Relaxed structures: P4/nmm LaSF(001) on P4mm BaTiO3(100)

1 cell of LaSF(001) on 1 of BaTiO3(100), with [010] along [010]; the film is strained by +0.0% and −1.6% in the plane and +0.9% along its normal. The learned potential PET-MAD placed the film on the substrate, for up to three pairs of terminations. DFT then relaxed up to 6 Å on each side of the interface, with the rest of the substrate held and the rest of the film rigid, and the same atoms of each slab alone.

The strained slab of P4/nmm LaSF(001) alone (6 F, 6 La and 6 S atoms), relaxed in r2SCAN+rVV10:
18
Lattice="3.9762 0 0 0 4.0379 0 0 0 33.6" pbc="T T F"
S 2.127 1.833 7.28
La 0.139 3.851 8.196
F 0.139 1.834 9.809
F 2.127 3.853 9.796
La 2.127 1.835 11.408
S 0.139 3.855 12.249
S 2.127 1.835 14.357
La 0.139 3.854 15.196
F 0.139 1.836 16.806
F 2.127 3.854 16.796
La 2.127 1.835 18.406
S 0.139 3.855 19.245
S 2.127 1.835 21.353
La 0.136 3.852 22.191
F 0.14 1.835 23.814
F 2.129 3.851 23.801
La 2.124 1.834 25.436
S 0.136 3.858 26.347

The interface (5 Ba, 6 F, 6 La, 15 O, 6 S and 5 Ti atoms), relaxed in r2SCAN+rVV10:
43
Lattice="3.9762 0 0 0 4.0379 0 0 0 53.76" pbc="T T F"
O 0.096 1.929 6.825
O 2.035 3.887 6.847
Ti 1.912 2.096 6.958
Ba 3.957 0.009 8.758
O 2.011 1.966 8.838
O 0.048 1.962 10.825
Ti 1.919 2.101 10.843
O 2.007 3.935 10.828
Ba 0 0.013 12.811
O 1.988 1.974 12.811
O 0 1.974 14.799
Ti 1.988 2.087 14.799
O 1.988 3.953 14.799
Ba 0 0.013 16.787
O 1.988 1.974 16.787
O 0 1.974 18.775
Ti 1.988 2.087 18.775
O 1.988 3.953 18.775
Ba 0.006 0.009 20.743
O 1.982 1.975 20.746
O 3.958 1.987 22.766
Ti 2.025 2.069 22.8
O 1.984 3.972 22.77
Ba 0.015 0.009 24.637
O 1.981 1.978 24.709
S 0.003 4.009 27.858
La 1.99 1.99 28.701
F 0.003 1.99 30.297
F 1.991 4.009 30.311
La 0.003 4.009 31.921
S 1.991 1.99 32.749
S 0.003 4.009 34.857
La 1.991 1.99 35.696
F 0.003 1.99 37.296
F 1.991 4.009 37.306
La 0.003 4.009 38.907
S 1.991 1.99 39.745
S 0.003 4.009 41.853
La 1.988 1.988 42.691
F 0.005 1.987 44.301
F 1.992 4.008 44.315
La 0 4.008 45.937
S 1.988 1.994 46.848
